Crystal record: ScAg3AsPO8 (Cm)

ScAg3AsPO8 was modelled from ScAg3As2O8 (C2/m; itself a constructed crystal) by replacing 50% of the As by P in an ordered pattern.

Method
Structure relaxed by HSE06 in the program VASP. Relaxed separately: r2SCAN (VASP) and the machine-learned potential SevenNet-l3i5.

Computing times, on virtual CPUs of a shared Intel Xeon server
Method | k-points | One run
HSE06 (VASP) | 3×3×2 | not given
r2SCAN (VASP) | 5×5×4 | not given
rSCAN (GPAW) | 5×5×4 | 12 min on 6 CPUs
rMS-RPBEl (VASP) | 5×5×4 | not given
HSE12s (VASP) | 3×3×2 | not given
SevenNet-l3i5 | n/a | 1.3 s on 1 CPU
One run is the wall time to compute the 14-atom cell from scratch, at fixed geometry with those k-points, plus any analysis of its bands, orbitals and charges, which differs between methods. Semilocal runs correct the energies, forces and stresses of HSE06 (VASP) for a coarse k-mesh, and a single run's time leaves them out.

A machine-learned potential finds that this structure, once disturbed, distorts and gains at least 7 meV per atom. The formation energy's elemental references include orthorhombic P. The HSE06 k-mesh is coarse, which can put its gap about 0.05 eV off.

Structure
The crystal is monoclinic (Cm). Its primitive cell in fractional coordinates:
a, b, c = 5.285, 5.285, 7.316 Å; α, β, γ = 94.29°, 94.29°, 64.86°
O 0.2251 0.2251 0.4353
O 0.7733 0.7733 0.5363
O 0.2508 0.2508 0.0989
O 0.7636 0.7636 0.9152
O 0.7876 0.3071 0.6994
O 0.2213 0.6602 0.3072
O 0.6602 0.2213 0.3072
O 0.3071 0.7876 0.6994
Sc 0 0 0.4915
P 0.3372 0.3372 0.2892
As 0.6625 0.6625 0.7095
Ag 0.0089 0.0089 0.0006
Ag 0.3363 0.3363 0.8164
Ag 0.6659 0.6659 0.194

Properties
Property | HSE06 | r2SCAN | SevenNet-l3i5
Band gap (eV) | 2.99 | 1.75 | n/a
Formation energy (eV/atom) | −1.725 | −1.789 | −1.573
Volume per atom (Å³) | 13.16 | 13.03 | 13.71
Harmonic-mean electron mass (m_e) | n/a | 0.487 | n/a

In HSE06 the gap is indirect; the valence edge is mainly Ag d and O p; the conduction edge is mainly Ag s and O s.

Stability
At 0 K, PBEsol in the program VASP finds it unstable, with imaginary vibration at the zone centre (down to 67i cm⁻¹).